Relaxed point defects in TiFeGe2 (Pbam)

Each is one defect in a periodic cell, named by the atoms that it adds and removes. Nearby atoms may have rearranged, and its site needn't be the most stable one. Unless it was free, the lattice is the bulk crystal's, which may come from another functional.

Na in place of one Ti atom (Fe24Ge48NaTi23, net moment 0.7 μB), relaxed in r2SCAN:
96
Lattice="8.9863 0 7.8423 0 -9.8085 -7.8423 17.9727 -19.6171 -15.6846" pbc="T T T"
Fe 17.245 -27.015 -21.585
Ge 17.602 -25.72 -19.558
Ti 23.994 -28.986 -17.575
Fe 21.734 -26.957 -17.604
Ti 19.495 -24.966 -17.559
Fe 14.229 -22.108 -17.619
Ti 16.435 -24.071 -17.539
Ge 25.715 -28.474 -15.684
Ti 23.975 -26.312 -15.689
Ge 21.235 -25.47 -15.679
Ge 18.325 -23.347 -15.675
Ti 16.455 -21.41 -15.678
Ge 13.826 -20.793 -15.685
Fe 22.475 -24.52 -13.764
Ti 11.944 -20.031 -13.799
Fe 17.954 -19.623 -13.772
Ti 14.998 -19.186 -13.791
Fe 18.726 -22.031 -13.746
Fe 8.235 -17.2 -13.744
Ge 20.934 -22.721 -13.031
Ge 16.439 -21.425 -13.023
Ge 10.528 -17.801 -13.029
Ge 15.031 -16.521 -13.036
Ge 23.704 -23.64 -11.761
Ge 22.798 -20.815 -11.763
Ge 19.214 -20.482 -11.783
Ge 16.738 -18.729 -11.766
Ge 13.155 -18.432 -11.77
Ge 8.654 -15.9 -11.768
Ge 12.256 -15.595 -11.764
Ge 20.932 -22.716 -10.498
Ge 25.426 -21.421 -10.493
Ge 19.515 -17.787 -10.509
Ge 15.033 -16.514 -10.498
Fe 17.978 -19.604 -9.771
Fe 17.225 -17.202 -9.756
Fe 12.755 -17.142 -9.789
Fe 13.499 -14.716 -9.771
Fe 5.231 -12.306 -9.787
Ti 20.945 -20.052 -9.739
Ti 15.001 -19.174 -9.743
Ti 10.524 -15.156 -9.734
Ti 7.469 -14.263 -9.744
Ge 9.336 -13.513 -7.864
Ti 11.974 -12.917 -7.851
Ti 7.472 -11.589 -7.852
Ge 4.848 -10.986 -7.852
Ge 10.218 -10.747 -7.85
Ge 16.738 -18.667 -7.846
Ge 22.12 -18.444 -7.836
Ti 19.493 -17.822 -7.849
Ti 14.995 -16.502 -7.839
Ge 17.625 -15.884 -7.829
Ge 12.246 -15.666 -7.85
Ge 14.708 -13.77 -7.828
Ti 6.034 -9.377 -5.951
Fe 21.731 -17.126 -5.902
Ti 19.503 -15.155 -5.948
Fe 13.468 -14.711 -5.917
Ti 16.467 -14.261 -5.945
Fe 14.247 -12.291 -5.914
Fe 9.74 -12.205 -5.904
Fe 8.989 -9.794 -5.925
Ge 11.978 -12.845 -5.199
Ge 7.456 -11.605 -5.195
Ge 1.549 -8.071 -5.198
Ge 6.026 -6.703 -5.189
Ge 14.71 -13.836 -3.929
Ge 18.315 -13.522 -3.926
Ge 13.791 -11.018 -3.934
Ge 10.209 -10.687 -3.921
Ge 7.758 -8.928 -3.92
Ge 4.178 -8.613 -3.924
Ge 3.317 -5.8 -3.862
Ge 11.927 -12.941 -2.668
Ge 16.428 -11.604 -2.659
Ge 10.534 -8.001 -2.656
Ge 6.027 -6.711 -2.657
Fe 18.717 -12.201 -1.958
Fe 8.231 -7.396 -1.951
Ti 11.955 -10.261 -1.898
Fe 8.99 -9.798 -1.912
Fe 4.518 -4.902 -1.892
Fe 0.748 -2.403 -1.915
Ge 13.138 -8.635 0
Ti 10.497 -8.035 -0.014
Ge 8.625 -6.088 -0.02
Ge 5.739 -3.953 -0.001
Ti 2.98 -3.116 -0.006
Ge 1.243 -0.943 0.009
Fe 12.74 -7.327 1.935
Ti 7.444 -4.45 1.884
Fe 5.249 -2.484 1.934
Ti 2.998 -0.463 1.887
Na 10.473 -5.332 1.96
Ge 9.272 -3.67 3.961

Na in place of one Fe atom (Fe23Ge48NaTi24, net moment 3 μB), relaxed in r2SCAN:
96
Lattice="8.9863 0 7.8423 0 -9.8085 -7.8423 17.9727 -19.6171 -15.6846" pbc="T T T"
Fe 17.216 -27.041 -21.596
Ge 17.621 -25.848 -19.586
Ti 23.993 -28.981 -17.587
Fe 21.721 -26.937 -17.621
Ti 19.507 -24.994 -17.561
Ti 16.424 -24.108 -17.56
Fe 14.235 -22.109 -17.631
Ge 25.714 -28.483 -15.686
Ti 23.981 -26.314 -15.689
Ge 21.243 -25.461 -15.679
Ge 18.326 -23.327 -15.715
Ti 16.457 -21.407 -15.704
Ge 13.839 -20.799 -15.696
Fe 22.459 -24.525 -13.76
Fe 18.721 -22.044 -13.755
Ti 11.999 -20.038 -13.805
Fe 17.981 -19.63 -13.771
Ti 15.009 -19.176 -13.797
Ge 20.912 -22.72 -13.023
Ge 16.465 -21.423 -13.023
Ge 10.53 -17.765 -13.048
Ge 15.012 -16.532 -13.034
Ge 23.684 -23.643 -11.764
Ge 22.797 -20.817 -11.774
Ge 19.214 -20.515 -11.764
Ge 16.735 -18.778 -11.768
Ge 13.145 -18.428 -11.765
Ge 8.653 -15.889 -11.764
Ge 12.25 -15.59 -11.768
Ge 20.921 -22.717 -10.488
Ge 25.438 -21.436 -10.537
Ge 19.51 -17.812 -10.498
Ge 15.016 -16.528 -10.495
Ti 20.96 -20.048 -9.751
Fe 17.975 -19.614 -9.774
Fe 17.212 -17.234 -9.752
Fe 12.731 -17.137 -9.785
Fe 13.476 -14.717 -9.765
Fe 5.23 -12.292 -9.783
Ti 15.007 -19.18 -9.735
Ti 10.509 -15.169 -9.744
Ti 7.447 -14.285 -9.74
Fe 9.733 -12.216 -9.731
Ti 19.495 -17.795 -7.853
Ge 17.623 -15.873 -7.851
Ge 9.318 -13.6 -7.851
Ge 16.725 -18.669 -7.845
Ge 22.12 -18.443 -7.848
Ti 14.994 -16.494 -7.839
Ge 12.25 -15.661 -7.847
Ge 14.711 -13.758 -7.845
Ti 11.963 -12.922 -7.847
Ti 7.459 -11.613 -7.844
Ge 4.844 -10.981 -7.843
Ge 10.228 -10.672 -7.849
Ti 19.496 -15.132 -5.957
Ti 16.464 -14.268 -5.96
Ti 5.992 -9.322 -5.952
Fe 17.228 -17.17 -5.913
Fe 21.722 -17.138 -5.908
Fe 13.534 -14.752 -5.936
Fe 14.311 -12.285 -5.918
Fe 8.939 -9.7 -5.919
Na 9.75 -12.207 -5.776
Ge 12.105 -12.951 -5.216
Ge 7.322 -11.543 -5.207
Ge 1.542 -8.026 -5.193
Ge 6.041 -6.703 -5.176
Ge 14.717 -13.829 -3.931
Ge 18.302 -13.498 -3.905
Ge 13.841 -11.003 -3.931
Ge 7.735 -8.896 -3.909
Ge 4.158 -8.62 -3.924
Ge 3.276 -5.789 -3.921
Ge 10.25 -10.442 -3.849
Ge 11.927 -12.891 -2.709
Ge 6.026 -6.703 -2.653
Ge 16.438 -11.623 -2.642
Ge 10.521 -8.001 -2.642
Ti 11.983 -10.236 -1.858
Fe 8.961 -9.799 -1.895
Fe 8.235 -7.385 -1.941
Fe 4.48 -4.892 -1.925
Ge 13.131 -8.626 0
Ti 10.504 -8.025 0.005
Ge 8.629 -6.107 0.002
Ge 5.715 -3.956 -0.003
Ti 2.979 -3.112 -0.018
Ge 1.232 -0.961 -0.014
Fe 12.735 -7.317 1.938
Ti 10.51 -5.398 1.902
Ti 7.445 -4.484 1.904
Fe 5.176 -2.49 1.925
Ti 2.962 -0.445 1.882
Ge 9.245 -3.917 4.027
Fe 9.738 -2.405 5.841

Na in place of one Ge atom (Fe24Ge47NaTi24), relaxed in r2SCAN:
96
Lattice="8.9863 0 7.8423 0 -9.8085 -7.8423 17.9727 -19.6171 -15.6846" pbc="T T T"
Fe 17.233 -26.986 -21.574
Ge 17.638 -25.655 -19.606
Ti 24.003 -28.966 -17.616
Fe 21.713 -26.908 -17.634
Ti 19.493 -24.965 -17.559
Ti 16.442 -24.085 -17.556
Fe 14.26 -22.114 -17.642
Ti 23.975 -26.295 -15.683
Ge 21.228 -25.466 -15.68
Ti 16.472 -21.411 -15.674
Ge 13.868 -20.792 -15.726
Ge 25.685 -28.462 -15.644
Ge 18.317 -23.384 -15.613
Ti 12.045 -20.038 -13.989
Fe 22.468 -24.527 -13.763
Ti 14.987 -19.168 -13.767
Fe 18.712 -22.032 -13.716
Fe 17.967 -19.609 -13.748
Ge 10.526 -17.907 -13.062
Ge 20.933 -22.723 -13.015
Ge 16.417 -21.411 -13.02
Ge 15.015 -16.52 -13.022
Ge 23.717 -23.642 -11.763
Ge 22.844 -20.788 -11.763
Ge 19.206 -20.496 -11.763
Ge 16.73 -18.724 -11.763
Ge 13.053 -18.482 -11.763
Ge 8.68 -15.961 -11.763
Ge 12.267 -15.624 -11.763
Ge 20.933 -22.723 -10.512
Ge 25.49 -21.414 -10.497
Ge 19.51 -17.808 -10.508
Ge 15.015 -16.52 -10.505
Fe 17.967 -19.609 -9.779
Ti 14.987 -19.168 -9.76
Fe 17.233 -17.177 -9.795
Fe 12.742 -17.146 -9.767
Ti 10.514 -15.207 -9.762
Fe 13.482 -14.718 -9.764
Fe 5.23 -12.279 -9.769
Ti 20.962 -20.057 -9.744
Ti 7.444 -14.274 -9.745
Ge 16.699 -18.654 -7.883
Ge 22.142 -18.421 -7.885
Ti 19.488 -17.832 -7.875
Ge 9.331 -13.576 -7.914
Ti 11.959 -12.924 -7.884
Ti 7.486 -11.602 -7.853
Ge 10.217 -10.76 -7.883
Ti 14.989 -16.487 -7.844
Ge 17.618 -15.902 -7.84
Ge 12.242 -15.658 -7.847
Ge 14.707 -13.757 -7.839
Ge 4.882 -10.984 -7.801
Fe 9.701 -12.29 -6.021
Fe 8.938 -9.782 -6.038
Fe 17.212 -17.204 -5.922
Fe 21.729 -17.146 -5.918
Ti 19.5 -15.207 -5.923
Fe 13.454 -14.687 -5.915
Ti 16.43 -14.274 -5.94
Fe 14.217 -12.279 -5.916
Ti 2.989 -10.248 -5.941
Ti 6.03 -9.349 -5.911
Ge 11.896 -12.844 -5.229
Ge 7.518 -11.605 -5.188
Ge 1.538 -7.999 -5.177
Ge 6.026 -6.696 -5.182
Ge 14.692 -13.809 -3.921
Ge 18.276 -13.551 -3.921
Ge 13.686 -11.023 -3.921
Na 10.326 -10.698 -3.921
Ge 7.827 -8.983 -3.921
Ge 4.148 -8.609 -3.921
Ge 3.239 -5.746 -3.921
Ge 16.417 -11.603 -2.665
Ge 6.026 -6.696 -2.66
Ge 11.896 -12.844 -2.613
Ge 10.526 -8.099 -2.622
Fe 18.712 -12.223 -1.969
Fe 8.226 -7.396 -1.921
Fe 4.468 -4.879 -1.927
Fe 8.938 -9.782 -1.804
Fe 0.715 -2.481 -1.821
Ti 12.045 -10.23 -1.696
Ge 13.156 -8.613 0.043
Ti 10.502 -8.023 0.032
Ge 8.631 -6.093 -0.002
Ge 5.72 -3.949 -0.003
Ti 2.973 -3.115 0.042
Ge 1.23 -0.951 0.041
Fe 12.726 -7.291 1.95
Ti 10.507 -5.348 1.874
Ti 7.455 -4.468 1.871
Fe 5.273 -2.496 1.957
Ge 9.353 -3.638 3.921
